Relaxed surfaces of SiTe (Cmc21)

Miller indices refer to the conventional cell with roughly a = 3.9 Å, b = 15.4 Å, c = 4.1 Å. A slab's termination, or an adsorbate's site, needn't be the most stable one. Unless it was free, the lattice is the bulk crystal's, which may come from another functional.

A (010) slab (4 Si and 4 Te atoms), relaxed in r2SCAN+rVV10:
8
Lattice="3.8394 0 0 0 4.0657 0 0 0 26.024" pbc="T T F"
Te 0 0.434 7.137
Si 1.92 0.008 8.729
Si 1.92 2.039 9.945
Te 0 2.469 11.546
Te 1.92 0.436 14.478
Si 0 0.006 16.079
Si 0 2.041 17.295
Te 1.92 2.467 18.887
